Relaxed surfaces of Pd6CuZn2 (P42/mnm)

Miller indices refer to the conventional cell with roughly a = 8.0 Å, c = 4.1 Å. A slab's termination, or an adsorbate's site, needn't be the most stable one. Unless it was free, the lattice is the bulk crystal's, which may come from another functional.

A (301) slab (8 Cu, 48 Pd and 16 Zn atoms), relaxed in RPBE:
72
Lattice="8.0901 0 0 0 14.8226 0 0 0 21.4775" pbc="T T F"
Pd 6.974 1.094 7.201
Pd 5.481 3.579 7.249
Pd 5.161 8.506 7.201
Pd 6.654 10.99 7.249
Cu 0.057 3.42 7.306
Zn 6.564 6.095 7.258
Cu 3.988 10.832 7.306
Zn 5.571 13.507 7.258
Pd 4.2 0.996 7.392
Pd 3.915 5.964 7.374
Pd 7.935 8.407 7.392
Pd 0.13 13.375 7.374
Pd 2.662 3.392 7.513
Pd 1.124 5.816 7.511
Pd 1.383 10.803 7.513
Pd 2.921 13.228 7.511
Zn 1.556 0.895 7.55
Zn 2.489 8.306 7.55
Zn 5.601 2.092 9.424
Pd 7.036 4.588 9.368
Zn 6.534 9.503 9.424
Pd 5.1 12 9.368
Pd 0.179 2.02 9.549
Pd 5.44 7.023 9.521
Pd 3.866 9.431 9.549
Pd 6.695 14.434 9.521
Cu 0.004 6.943 9.563
Cu 4.041 14.354 9.563
Zn 1.581 4.363 9.735
Pd 4.251 4.425 9.71
Zn 2.464 11.774 9.735
Pd 7.884 11.836 9.71
Pd 2.954 1.87 9.826
Pd 2.633 6.83 9.779
Pd 1.091 9.281 9.826
Pd 1.412 14.242 9.779
Pd 5.136 0.653 11.651
Pd 6.678 3.104 11.698
Zn 5.626 5.571 11.742
Pd 6.999 8.064 11.651
Pd 5.457 10.515 11.698
Zn 6.509 12.982 11.742
Pd 0.206 5.509 11.767
Pd 3.839 12.921 11.767
Pd 7.911 0.503 11.928
Cu 4.049 2.991 11.914
Pd 4.224 7.914 11.928
Cu 8.086 10.402 11.914
Pd 1.395 2.911 11.956
Pd 2.65 10.322 11.956
Zn 2.489 0.431 12.054
Pd 2.99 5.346 12.11
Zn 1.556 7.842 12.054
Pd 1.055 12.757 12.11
Zn 6.534 1.628 13.927
Zn 5.601 9.039 13.927
Pd 5.169 4.118 13.966
Pd 6.708 6.542 13.965
Pd 6.966 11.529 13.966
Pd 5.428 13.953 13.965
Pd 3.89 1.527 14.085
Pd 7.96 3.97 14.103
Pd 0.155 8.938 14.085
Pd 4.175 11.381 14.103
Zn 2.519 3.839 14.22
Pd 1.436 6.355 14.229
Cu 4.102 6.514 14.171
Zn 1.526 11.25 14.22
Pd 2.609 13.767 14.229
Cu 8.033 13.925 14.171
Pd 1.116 1.428 14.276
Pd 2.929 8.84 14.276

A (301) slab with H added as an adsorbate (8 Cu, 1 H, 48 Pd and 16 Zn atoms), relaxed in RPBE with the first 36 atoms held:
73
Lattice="8.0901 0 0 0 14.8226 0 0 0 21.4775" pbc="T T F"
Pd 6.974 1.094 5.951
Pd 5.481 3.579 5.999
Zn 6.564 6.095 6.008
Pd 5.161 8.506 5.951
Pd 6.654 10.99 5.999
Zn 5.571 13.507 6.008
Pd 4.2 0.996 6.142
Cu 0.057 3.42 6.056
Pd 3.915 5.964 6.124
Pd 7.935 8.407 6.142
Cu 3.988 10.832 6.056
Pd 0.13 13.375 6.124
Zn 1.556 0.895 6.3
Pd 2.662 3.392 6.263
Pd 1.124 5.816 6.261
Zn 2.489 8.306 6.3
Pd 1.383 10.803 6.263
Pd 2.921 13.228 6.261
Pd 7.036 4.588 8.118
Pd 5.1 12 8.118
Zn 5.601 2.092 8.174
Zn 6.534 9.503 8.174
Pd 0.179 2.02 8.299
Cu 0.004 6.943 8.313
Pd 5.44 7.023 8.271
Pd 3.866 9.431 8.299
Cu 4.041 14.354 8.313
Pd 6.695 14.434 8.271
Zn 1.581 4.363 8.485
Pd 4.251 4.425 8.46
Pd 2.633 6.83 8.529
Zn 2.464 11.774 8.485
Pd 7.884 11.836 8.46
Pd 1.412 14.242 8.529
Pd 2.954 1.87 8.576
Pd 1.091 9.281 8.576
Pd 5.134 0.648 10.407
Pd 6.995 8.057 10.407
Pd 5.463 10.508 10.449
Pd 6.659 3.096 10.454
Pd 0.19 5.503 10.525
Zn 5.61 5.567 10.499
Pd 3.837 12.917 10.523
Zn 6.507 12.979 10.495
Pd 7.907 0.502 10.681
Pd 1.382 2.91 10.718
Cu 4.032 2.983 10.674
Pd 4.224 7.908 10.688
Pd 2.656 10.318 10.709
Cu 0.003 10.391 10.671
Zn 2.485 0.425 10.806
Zn 1.553 7.836 10.804
Pd 2.978 5.337 10.863
Pd 1.053 12.752 10.864
Zn 6.536 1.609 12.683
Pd 6.698 6.552 12.745
Zn 5.592 9.052 12.683
Pd 6.97 11.521 12.723
Pd 5.43 13.942 12.728
Pd 3.891 1.514 12.841
Pd 5.153 4.099 12.753
Pd 0.147 8.926 12.845
Pd 7.963 3.95 12.888
Cu 4.088 6.503 12.937
Pd 4.178 11.377 12.861
Cu 8.036 13.919 12.929
Pd 1.125 1.417 13.035
Zn 2.517 3.83 12.974
Pd 1.435 6.358 12.987
Pd 2.918 8.839 13.031
Zn 1.527 11.248 12.976
Pd 2.614 13.761 12.989
H 6.573 4.97 13.566

A (301) slab with H added as an adsorbate (8 Cu, 1 H, 48 Pd and 16 Zn atoms), relaxed in RPBE with the first 36 atoms held:
73
Lattice="8.0901 0 0 0 14.8226 0 0 0 21.4775" pbc="T T F"
Pd 6.974 1.094 5.951
Pd 5.481 3.579 5.999
Zn 6.564 6.095 6.008
Pd 5.161 8.506 5.951
Pd 6.654 10.99 5.999
Zn 5.571 13.507 6.008
Pd 4.2 0.996 6.142
Cu 0.057 3.42 6.056
Pd 3.915 5.964 6.124
Pd 7.935 8.407 6.142
Cu 3.988 10.832 6.056
Pd 0.13 13.375 6.124
Zn 1.556 0.895 6.3
Pd 2.662 3.392 6.263
Pd 1.124 5.816 6.261
Zn 2.489 8.306 6.3
Pd 1.383 10.803 6.263
Pd 2.921 13.228 6.261
Pd 7.036 4.588 8.118
Pd 5.1 12 8.118
Zn 5.601 2.092 8.174
Zn 6.534 9.503 8.174
Pd 0.179 2.02 8.299
Cu 0.004 6.943 8.313
Pd 5.44 7.023 8.271
Pd 3.866 9.431 8.299
Cu 4.041 14.354 8.313
Pd 6.695 14.434 8.271
Zn 1.581 4.363 8.485
Pd 4.251 4.425 8.46
Pd 2.633 6.83 8.529
Zn 2.464 11.774 8.485
Pd 7.884 11.836 8.46
Pd 1.412 14.242 8.529
Pd 2.954 1.87 8.576
Pd 1.091 9.281 8.576
Pd 5.124 0.651 10.401
Pd 6.669 3.101 10.447
Pd 6.998 8.06 10.403
Pd 0.205 5.507 10.524
Zn 5.627 5.57 10.489
Pd 5.459 10.509 10.452
Pd 3.827 12.92 10.523
Zn 6.499 12.981 10.487
Pd 7.899 0.495 10.697
Pd 1.387 2.906 10.712
Cu 4.037 2.984 10.667
Pd 4.222 7.91 10.681
Pd 2.65 10.326 10.706
Cu 0.002 10.391 10.667
Zn 2.484 0.429 10.808
Zn 1.553 7.842 10.804
Pd 2.99 5.343 10.866
Pd 1.039 12.755 10.878
Zn 6.499 1.646 12.669
Pd 5.155 4.12 12.712
Pd 6.69 6.54 12.723
Zn 5.592 9.03 12.681
Pd 6.957 11.52 12.71
Pd 5.439 13.956 12.709
Pd 3.872 1.532 12.843
Pd 7.953 3.973 12.846
Pd 0.141 8.927 12.846
Pd 4.168 11.39 12.848
Cu 4.085 6.516 12.934
Zn 2.512 3.851 12.976
Pd 1.423 6.361 12.982
Pd 2.917 8.843 13.023
Zn 1.515 11.231 12.973
Pd 2.62 13.752 13.025
Cu 8.035 13.902 12.994
Pd 1.085 1.449 13.066
H 1.347 14.697 13.839

A (301) slab with H added as an adsorbate (8 Cu, 1 H, 48 Pd and 16 Zn atoms), relaxed in RPBE with the first 36 atoms held:
73
Lattice="8.0901 0 0 0 14.8226 0 0 0 21.4775" pbc="T T F"
Pd 6.974 1.094 5.951
Pd 5.481 3.579 5.999
Zn 6.564 6.095 6.008
Pd 5.161 8.506 5.951
Pd 6.654 10.99 5.999
Zn 5.571 13.507 6.008
Pd 4.2 0.996 6.142
Cu 0.057 3.42 6.056
Pd 3.915 5.964 6.124
Pd 7.935 8.407 6.142
Cu 3.988 10.832 6.056
Pd 0.13 13.375 6.124
Zn 1.556 0.895 6.3
Pd 2.662 3.392 6.263
Pd 1.124 5.816 6.261
Zn 2.489 8.306 6.3
Pd 1.383 10.803 6.263
Pd 2.921 13.228 6.261
Pd 7.036 4.588 8.118
Pd 5.1 12 8.118
Zn 5.601 2.092 8.174
Zn 6.534 9.503 8.174
Pd 0.179 2.02 8.299
Cu 0.004 6.943 8.313
Pd 5.44 7.023 8.271
Pd 3.866 9.431 8.299
Cu 4.041 14.354 8.313
Pd 6.695 14.434 8.271
Zn 1.581 4.363 8.485
Pd 4.251 4.425 8.46
Pd 2.633 6.83 8.529
Zn 2.464 11.774 8.485
Pd 7.884 11.836 8.46
Pd 1.412 14.242 8.529
Pd 2.954 1.87 8.576
Pd 1.091 9.281 8.576
Pd 5.144 0.647 10.404
Pd 6.669 3.096 10.447
Pd 7 8.057 10.404
Pd 5.464 10.509 10.448
Pd 0.2 5.502 10.529
Zn 5.622 5.567 10.486
Pd 3.84 12.915 10.519
Zn 6.508 12.978 10.49
Pd 7.924 0.493 10.693
Pd 1.386 2.89 10.727
Cu 4.039 2.981 10.663
Pd 4.225 7.91 10.68
Pd 2.653 10.321 10.706
Cu 0.003 10.391 10.667
Zn 2.501 0.423 10.785
Zn 1.555 7.84 10.802
Pd 2.983 5.341 10.861
Pd 1.053 12.75 10.861
Zn 6.532 1.612 12.668
Pd 5.161 4.114 12.707
Pd 6.696 6.533 12.712
Zn 5.59 9.042 12.679
Pd 6.962 11.518 12.715
Pd 5.437 13.943 12.719
Pd 3.898 1.515 12.829
Pd 0.142 8.928 12.841
Pd 7.951 3.984 12.901
Cu 4.092 6.512 12.925
Pd 4.168 11.383 12.851
Cu 8.04 13.907 12.933
Zn 2.535 3.848 12.962
Pd 1.428 6.366 12.984
Pd 2.918 8.839 13.022
Zn 1.518 11.245 12.969
Pd 2.605 13.784 12.964
Pd 1.127 1.425 13.118
H 0.344 2.73 13.94

A (001) slab (6 Cu, 36 Pd and 12 Zn atoms), relaxed in r2SCAN:
54
Lattice="7.9145 0 0 0 7.9145 0 0 0 24.4409" pbc="T T F"
Cu 0 0 7.072
Pd 2.558 0.216 7.19
Zn 5.523 2.392 7.225
Pd 0.216 2.558 7.19
Pd 2.955 2.955 7.151
Pd 4.959 4.959 7.151
Pd 7.698 5.356 7.19
Zn 2.392 5.523 7.225
Pd 5.356 7.698 7.19
Pd 6.865 1.049 9.153
Pd 4.139 1.373 9.18
Zn 1.54 1.54 9.176
Pd 6.541 3.775 9.18
Cu 3.957 3.957 9.207
Pd 1.373 4.139 9.18
Zn 6.375 6.375 9.176
Pd 3.775 6.541 9.18
Pd 1.049 6.865 9.153
Cu 0 0 11.202
Pd 2.574 0.169 11.206
Zn 5.48 2.434 11.196
Pd 0.169 2.574 11.206
Pd 2.884 2.884 11.215
Pd 5.031 5.031 11.215
Pd 7.746 5.34 11.206
Zn 2.434 5.48 11.196
Pd 5.34 7.746 11.206
Pd 6.841 1.074 13.226
Pd 4.126 1.383 13.235
Zn 1.523 1.523 13.245
Pd 6.531 3.789 13.235
Cu 3.957 3.957 13.239
Pd 1.383 4.126 13.235
Zn 6.392 6.392 13.245
Pd 3.789 6.531 13.235
Pd 1.074 6.841 13.226
Cu 0 0 15.234
Pd 2.584 0.182 15.261
Zn 5.497 2.417 15.265
Pd 0.182 2.584 15.261
Pd 2.908 2.908 15.288
Pd 5.007 5.007 15.288
Pd 7.733 5.33 15.261
Zn 2.417 5.497 15.265
Pd 5.33 7.733 15.261
Zn 1.566 1.566 17.216
Zn 6.349 6.349 17.216
Pd 6.912 1.002 17.29
Pd 4.173 1.399 17.251
Pd 6.515 3.741 17.251
Pd 1.399 4.173 17.251
Pd 3.741 6.515 17.251
Pd 1.002 6.912 17.29
Cu 3.957 3.957 17.369

A (301) slab (10 Cu, 60 Pd and 20 Zn atoms), relaxed in r2SCAN:
90
Lattice="7.9145 0 0 0 14.5365 0 0 0 23.5563" pbc="T T F"
Pd 6.831 4.498 7.209
Pd 5.367 6.929 7.242
Pd 5.041 11.766 7.209
Pd 6.505 14.197 7.242
Zn 5.45 2.123 7.273
Cu 0.055 6.769 7.321
Zn 6.422 9.392 7.273
Cu 3.903 14.037 7.321
Pd 0.131 2.01 7.361
Pd 4.113 4.389 7.4
Pd 3.826 9.279 7.361
Pd 7.759 11.657 7.4
Pd 2.865 1.845 7.526
Pd 2.597 6.745 7.505
Pd 1.092 9.113 7.526
Pd 1.36 14.013 7.505
Zn 1.523 4.304 7.556
Zn 2.434 11.573 7.556
Pd 4.983 0.653 9.335
Pd 6.889 7.921 9.335
Zn 5.483 5.482 9.374
Zn 6.389 12.75 9.374
Cu 3.951 2.964 9.532
Pd 6.537 3.046 9.475
Pd 0.177 5.408 9.525
Cu 0.006 10.232 9.532
Pd 5.335 10.315 9.475
Pd 3.78 12.676 9.525
Pd 7.71 0.498 9.64
Pd 4.162 7.766 9.64
Zn 2.409 0.421 9.706
Pd 1.379 2.851 9.723
Zn 1.549 7.689 9.706
Pd 2.578 10.119 9.723
Pd 2.889 5.258 9.773
Pd 1.068 12.526 9.773
Zn 6.383 1.624 11.63
Pd 5.016 4.088 11.557
Pd 6.535 6.46 11.633
Zn 5.489 8.893 11.63
Pd 6.856 11.357 11.557
Pd 5.336 13.728 11.633
Pd 3.781 1.556 11.696
Pd 0.176 8.824 11.696
Cu 3.957 6.368 11.778
Cu 0 13.637 11.778
Zn 2.425 3.844 11.926
Pd 7.738 3.913 11.861
Pd 1.379 6.277 11.924
Zn 1.532 11.112 11.926
Pd 4.133 11.181 11.861
Pd 2.578 13.545 11.924
Pd 1.059 1.38 11.999
Pd 2.898 8.648 11.999
Pd 6.847 0.211 13.783
Pd 5.336 2.618 13.833
Zn 6.366 5.047 13.85
Pd 5.025 7.479 13.783
Pd 6.536 9.886 13.833
Zn 5.506 12.316 13.85
Pd 3.753 4.971 13.916
Pd 0.204 12.239 13.916
Pd 4.134 0.06 14.031
Cu 7.908 2.504 14.025
Pd 7.738 7.329 14.031
Cu 3.963 9.773 14.025
Pd 2.58 2.422 14.081
Pd 1.377 9.69 14.081
Pd 1.026 4.816 14.221
Zn 2.432 7.255 14.182
Pd 2.931 12.084 14.221
Zn 1.525 14.523 14.182
Zn 5.481 1.164 16
Pd 6.822 3.623 16.03
Zn 6.391 8.432 16
Pd 5.049 10.892 16.03
Pd 5.317 5.992 16.051
Pd 6.555 13.26 16.051
Pd 0.156 1.08 16.156
Pd 4.088 3.458 16.195
Cu 7.86 5.968 16.236
Pd 3.801 8.348 16.156
Pd 7.783 10.726 16.195
Cu 4.012 13.236 16.236
Pd 2.874 0.971 16.348
Zn 1.493 3.345 16.283
Pd 2.548 5.808 16.315
Pd 1.083 8.239 16.348
Zn 2.465 10.613 16.283
Pd 1.41 13.076 16.315

A (110) slab (4 Cu, 24 Pd and 8 Zn atoms), relaxed in r2SCAN:
36
Lattice="4.0644 0 0 0 11.1927 0 0 0 24.1877" pbc="T T F"
Zn 2.032 0 7.256
Pd 0 1.635 7.364
Pd 0 9.558 7.364
Pd 2.032 3.643 7.62
Pd 2.032 7.55 7.62
Pd 0 5.596 7.754
Cu 0 0 9.315
Pd 2.032 1.534 9.313
Zn 0 3.451 9.257
Cu 2.032 5.596 9.27
Zn 0 7.742 9.257
Pd 2.032 9.659 9.313
Pd 0 5.596 10.8
Pd 2.032 3.665 10.999
Pd 2.032 7.528 10.999
Pd 0 1.709 11.246
Pd 0 9.484 11.246
Zn 2.032 0 11.453
Zn 2.032 5.596 12.734
Pd 0 3.888 12.942
Pd 0 7.305 12.942
Pd 2.032 1.931 13.189
Pd 2.032 9.262 13.189
Pd 0 0 13.387
Cu 2.032 0 14.918
Zn 0 2.146 14.93
Pd 2.032 4.062 14.875
Cu 0 5.596 14.873
Pd 2.032 7.131 14.875
Zn 0 9.047 14.93
Pd 0 0 16.434
Pd 2.032 1.954 16.568
Pd 2.032 9.239 16.568
Pd 0 3.961 16.824
Pd 0 7.231 16.824
Zn 2.032 5.596 16.931

A (201) slab (8 Cu, 48 Pd and 16 Zn atoms), relaxed in r2SCAN:
72
Lattice="7.9145 0 0 0 11.3453 0 0 0 25.5116" pbc="T T F"
Pd 4.973 7.929 7.31
Pd 7.727 7.712 7.507
Zn 2.41 7.737 7.633
Pd 6.473 10.243 7.736
Cu 3.854 10.087 7.831
Pd 1.31 10.026 7.969
Zn 5.418 1.238 8.219
Pd 0.11 1.138 8.289
Pd 2.828 0.978 8.422
Pd 6.833 3.56 8.596
Pd 4.133 3.44 8.77
Zn 1.531 3.344 8.899
Pd 5.447 5.915 9.028
Cu 0.142 5.732 9.084
Pd 2.67 5.722 9.25
Zn 6.397 8.378 9.572
Pd 3.819 8.226 9.726
Pd 1.087 8.014 9.894
Pd 4.988 10.749 10.005
Zn 2.411 10.439 10.291
Pd 7.712 10.536 10.255
Cu 3.943 1.632 10.604
Pd 6.53 1.718 10.558
Pd 1.37 1.488 10.763
Zn 5.482 4.124 10.92
Pd 0.173 4.027 11.046
Pd 2.89 3.839 11.251
Pd 6.912 6.527 11.33
Pd 4.19 6.314 11.637
Zn 1.588 6.205 11.692
Pd 5.361 8.861 11.962
Cu 0.011 8.729 12.068
Pd 2.588 8.604 12.198
Zn 6.389 11.247 12.416
Pd 3.78 11.156 12.458
Pd 1.065 10.929 12.708
Pd 5.023 2.327 12.803
Zn 2.432 2.009 13.096
Pd 7.738 2.1 13.054
Pd 6.545 4.652 13.314
Cu 3.968 4.527 13.443
Pd 1.404 4.394 13.55
Zn 5.545 7.05 13.819
Pd 0.233 6.942 13.874
Pd 2.955 6.728 14.181
Pd 6.847 9.417 14.26
Pd 4.131 9.229 14.465
Zn 1.525 9.132 14.591
Pd 5.327 0.423 14.749
Cu 7.9 0.279 14.908
Pd 2.573 0.192 14.953
Zn 6.368 2.817 15.221
Pd 3.755 2.72 15.257
Pd 1.031 2.506 15.506
Pd 5.045 5.242 15.617
Pd 7.776 5.03 15.785
Zn 2.44 4.878 15.939
Pd 6.628 7.534 16.262
Cu 4.099 7.524 16.427
Pd 1.49 7.341 16.484
Zn 5.488 9.912 16.613
Pd 0.175 9.815 16.741
Pd 2.876 9.696 16.915
Pd 6.785 0.933 17.09
Pd 4.067 0.772 17.223
Zn 1.461 0.672 17.292
Pd 5.267 3.23 17.542
Cu 7.811 3.169 17.68
Pd 2.516 3.013 17.776
Zn 6.367 5.519 17.879
Pd 3.77 5.544 18.004
Pd 1.016 5.327 18.201

A (211) slab (8 Cu, 48 Pd and 16 Zn atoms), relaxed in r2SCAN:
72
Lattice="8.8971 0 0 -3.7134 10.7203 0 0 0 24.2663" pbc="T T F"
Pd 3.242 4.947 7.288
Pd 1.013 6.722 7.258
Pd -1.296 8.374 7.251
Pd 5.306 3.068 7.396
Pd 7.372 1.11 7.483
Zn -3.411 9.988 7.469
Pd 2.625 0.276 7.941
Zn 1.005 9.209 8.002
Cu 0.755 1.966 8.086
Cu 3.367 7.303 8.097
Zn 5.587 5.451 8.344
Pd -1.132 3.697 8.354
Pd 3.036 2.82 8.899
Zn 1.16 4.739 8.897
Pd 5.035 0.865 8.98
Pd 3.33 9.635 9.012
Pd -0.999 6.362 9.087
Pd 5.598 7.957 9.066
Pd 1.463 7.398 9.843
Pd 0.549 0.019 9.861
Pd 3.475 5.454 9.945
Pd -0.857 9.074 9.862
Zn 7.347 1.621 9.976
Pd 5.487 3.468 10.081
Pd 0.765 2.728 10.523
Zn 2.897 0.895 10.599
Cu -1.114 4.41 10.777
Cu 1.472 9.751 10.773
Zn 3.764 7.894 10.982
Pd 5.903 6.094 11.052
Pd 1.168 5.306 11.566
Zn -0.688 7.187 11.616
Pd 3.165 3.317 11.689
Pd 5.196 1.363 11.774
Pd -2.834 8.791 11.81
Pd 3.752 10.41 11.767
Pd 1.045 0.818 12.499
Pd 7.632 2.437 12.457
Pd -0.399 9.865 12.492
Pd 1.633 7.911 12.578
Zn 5.485 4.04 12.651
Pd 3.629 5.922 12.7
Pd -1.106 5.134 13.215
Zn 1.034 3.334 13.284
Cu 3.325 1.477 13.493
Cu 5.912 6.817 13.49
Pd 4.032 8.5 13.744
Zn 1.901 10.333 13.667
Pd -0.69 7.76 14.185
Pd 1.322 5.774 14.322
Zn -2.55 9.607 14.29
Pd 7.961 0.489 14.406
Pd 5.654 2.154 14.404
Pd 3.335 3.83 14.424
Pd -0.801 3.27 15.2
Pd 5.796 4.866 15.179
Pd 1.467 1.593 15.254
Pd -0.238 10.362 15.286
Zn 3.637 6.489 15.37
Pd 1.762 8.408 15.368
Zn -0.789 5.777 15.922
Pd 5.929 7.531 15.913
Cu 1.431 3.925 16.169
Cu 4.042 9.262 16.18
Pd 5.885 0.232 16.325
Zn 3.792 2.019 16.264
Zn 8.208 1.24 16.798
Pd -2.575 10.118 16.783
Pd -0.508 8.16 16.871
Pd 6.093 2.854 17.015
Pd 3.785 4.506 17.008
Pd 1.555 6.281 16.978

A (101) slab (6 Cu, 36 Pd and 12 Zn atoms), relaxed in r2SCAN:
54
Lattice="7.9145 0 0 0 8.8971 0 0 0 24.1527" pbc="T T F"
Pd 4.871 4.317 7.254
Pd 7 8.766 7.254
Pd 7.635 4.068 7.426
Pd 4.236 8.516 7.426
Zn 2.323 4.092 7.53
Zn 1.635 8.541 7.53
Pd 5.548 1.971 8.329
Pd 6.324 6.42 8.329
Cu 0.249 1.772 8.38
Cu 3.709 6.221 8.38
Pd 2.788 1.74 8.467
Pd 1.169 6.189 8.467
Zn 6.387 4.14 9.615
Zn 5.484 8.588 9.615
Pd 3.819 3.962 9.692
Pd 0.138 8.41 9.692
Pd 1.084 3.721 9.789
Pd 2.873 8.17 9.789
Pd 6.934 1.834 10.726
Pd 4.938 6.283 10.726
Zn 1.61 1.403 10.909
Pd 4.214 1.545 10.93
Zn 2.347 5.852 10.909
Pd 7.657 5.994 10.93
Pd 5.348 3.887 12.019
Pd 6.523 8.335 12.019
Pd 2.566 3.54 12.134
Cu 0 3.713 12.076
Pd 1.391 7.988 12.134
Cu 3.957 8.162 12.076
Pd 0.257 1.433 13.223
Zn 5.567 1.575 13.243
Pd 3.7 5.881 13.223
Zn 6.304 6.023 13.243
Pd 2.976 1.144 13.427
Pd 0.981 5.592 13.427
Pd 6.83 3.705 14.364
Pd 5.041 8.154 14.364
Zn 1.527 3.287 14.538
Pd 4.095 3.465 14.46
Zn 2.43 7.736 14.538
Pd 7.777 7.914 14.46
Pd 6.746 1.238 15.686
Pd 5.126 5.687 15.686
Pd 1.591 1.007 15.823
Cu 4.206 1.206 15.773
Pd 2.366 5.456 15.823
Cu 7.666 5.655 15.773
Zn 5.592 3.335 16.623
Zn 6.28 7.783 16.623
Pd 0.279 3.359 16.726
Pd 3.678 7.807 16.726
Pd 3.043 3.109 16.899
Pd 0.914 7.558 16.899

A (310) slab (10 Cu, 60 Pd and 20 Zn atoms), relaxed in r2SCAN:
90
Lattice="4.0644 0 0 0 25.0277 0 0 0 26.9874" pbc="T T F"
Pd 0 23.221 7.322
Pd 0 12.348 7.612
Zn 0 20.697 7.747
Pd 2.032 8.566 7.918
Pd 2.032 25.004 8.015
Zn 2.032 16.526 8.079
Pd 2.032 5.897 8.493
Cu 0 9.914 8.47
Pd 2.032 13.983 8.539
Pd 0 18.192 8.466
Cu 2.032 22.451 8.515
Pd 0 1.909 8.607
Zn 2.032 3.412 9.116
Pd 2.032 11.285 9.089
Pd 2.032 19.978 9.098
Pd 0 7.506 9.431
Pd 0 15.663 9.461
Zn 0 24.522 9.552
Pd 0 21.913 9.947
Pd 0 4.806 9.963
Zn 0 13.077 9.982
Pd 2.032 1.164 10.423
Zn 2.032 8.992 10.4
Pd 2.032 17.533 10.361
Pd 0 10.649 10.935
Cu 2.032 15.007 10.883
Pd 0 19.382 10.982
Pd 2.032 23.528 10.964
Cu 0 2.497 11.086
Pd 2.032 6.491 11.123
Pd 2.032 12.495 11.566
Zn 2.032 20.997 11.559
Pd 2.032 3.847 11.725
Zn 0 16.909 11.861
Pd 0 0.118 12.086
Pd 0 8.177 12.13
Pd 0 14.325 12.243
Zn 0 5.573 12.532
Pd 0 22.433 12.6
Pd 2.032 9.996 12.799
Pd 2.032 18.695 12.815
Zn 2.032 1.547 13.015
Pd 2.032 15.998 13.277
Pd 0 11.849 13.423
Cu 2.032 7.508 13.494
Cu 0 20.022 13.494
Pd 0 3.168 13.565
Pd 2.032 24.046 13.71
Zn 2.032 13.469 13.972
Pd 2.032 5.021 14.189
Pd 2.032 21.349 14.172
Pd 0 17.612 14.387
Zn 0 9.444 14.455
Pd 0 0.692 14.744
Pd 0 6.84 14.858
Pd 0 14.899 14.901
Zn 0 23.135 15.127
Pd 2.032 11.17 15.263
Pd 2.032 2.522 15.422
Zn 2.032 19.047 15.429
Pd 2.032 8.525 15.865
Cu 0 12.52 15.902
Pd 2.032 16.516 16.024
Pd 0 20.662 16.005
Cu 2.032 0.01 16.105
Pd 0 4.368 16.053
Zn 2.032 6.025 16.588
Pd 2.032 13.852 16.564
Pd 2.032 22.512 16.626
Zn 0 1.939 17.005
Pd 0 10.211 17.025
Pd 0 18.131 17.041
Zn 0 15.522 17.436
Pd 0 24.381 17.526
Pd 0 7.51 17.557
Pd 2.032 3.732 17.899
Zn 2.032 11.605 17.872
Pd 2.032 20.067 17.89
Pd 2.032 1.034 18.448
Pd 0 13.108 18.38
Cu 0 5.103 18.517
Pd 2.032 9.12 18.495
Cu 2.032 17.594 18.473
Pd 0 21.852 18.521
Zn 2.032 23.519 18.909
Pd 2.032 15.04 18.973
Pd 2.032 6.45 19.07
Zn 0 19.348 19.241
Pd 0 2.669 19.375
Pd 0 16.824 19.665

A (221) slab (10 Cu, 60 Pd and 20 Zn atoms), relaxed in r2SCAN with the first 33 atoms held:
90
Lattice="11.1927 0 0 5.5964 9.8689 0 0 0 25.4279" pbc="T T F"
Pd 4.089 1.848 10.844
Pd 7.104 1.848 10.844
Cu 11.193 1.848 10.844
Pd 11.193 4.377 10.755
Pd 5.596 9.188 10.934
Pd 9.494 8.939 11.295
Pd 12.892 8.939 11.295
Zn 5.596 6.418 11.374
Pd 9.246 6.159 11.75
Pd 13.139 6.159 11.75
Zn 2.156 3.522 11.997
Cu 5.596 3.522 11.997
Zn 9.037 3.522 11.997
Pd 1.946 0.884 12.244
Pd 9.246 0.884 12.244
Zn 5.596 0.626 12.62
Pd 7.296 7.973 12.698
Pd 15.09 7.973 12.698
Pd 4.089 5.196 13.149
Pd 7.104 5.196 13.149
Cu 11.193 5.196 13.149
Pd 11.193 7.724 13.06
Pd 11.193 2.667 13.238
Pd 3.897 2.418 13.6
Pd 7.296 2.418 13.6
Zn 5.596 9.766 13.678
Pd 9.246 9.507 14.054
Pd 13.139 9.507 14.054
Cu 5.596 6.87 14.302
Zn 9.037 6.87 14.302
Zn 13.348 6.87 14.302
Pd 9.246 4.232 14.549
Pd 13.139 4.232 14.549
Pd 7.566 9.271 7.327
Pd 14.82 9.271 7.327
Cu 11.193 6.48 7.449
Zn 7.752 6.737 7.532
Zn 14.634 6.737 7.532
Pd 3.683 4.096 7.725
Pd 7.509 4.096 7.725
Pd 3.92 1.279 8.131
Pd 7.272 1.279 8.131
Zn 11.193 3.782 8.163
Pd 11.193 1.083 8.418
Cu 5.596 8.325 8.498
Pd 9.769 8.316 8.467
Pd 12.617 8.316 8.467
Pd 5.596 5.827 8.607
Pd 9.479 5.546 8.964
Pd 12.906 5.546 8.964
Zn 5.596 3.066 9.062
Pd 1.967 2.803 9.422
Pd 9.226 2.803 9.422
Zn 2.156 0.208 9.709
Cu 5.596 0.154 9.69
Zn 9.037 0.208 9.709
Pd 7.563 7.446 9.956
Pd 14.823 7.446 9.956
Zn 11.193 7.131 10.311
Pd 3.899 4.637 10.407
Pd 7.294 4.637 10.407
Zn 5.596 3.982 14.946
Pd 1.752 1.462 14.984
Pd 9.44 1.462 14.984
Pd 5.596 1.205 15.384
Pd 7.121 8.535 15.414
Pd 15.264 8.535 15.414
Pd 11.193 6.021 15.503
Cu 11.193 8.536 15.478
Pd 3.841 5.761 15.927
Pd 7.351 5.761 15.927
Zn 11.193 3.234 15.973
Pd 3.636 3.023 16.399
Pd 7.556 3.023 16.399
Cu 11.193 0.39 16.473
Zn 3.432 0.387 16.697
Zn 7.761 0.387 16.697
Pd 9.186 7.596 16.882
Pd 13.2 7.596 16.882
Zn 5.596 7.224 17.139
Pd 9.573 4.779 17.293
Pd 12.812 4.779 17.293
Pd 5.596 4.554 17.548
Pd 1.495 2.013 17.679
Cu 5.596 2.028 17.731
Pd 9.698 2.013 17.679
Pd 11.193 9.35 17.819
Zn 11.193 6.652 18.026
Pd 7.145 9.07 18.066
Pd 15.24 9.07 18.066
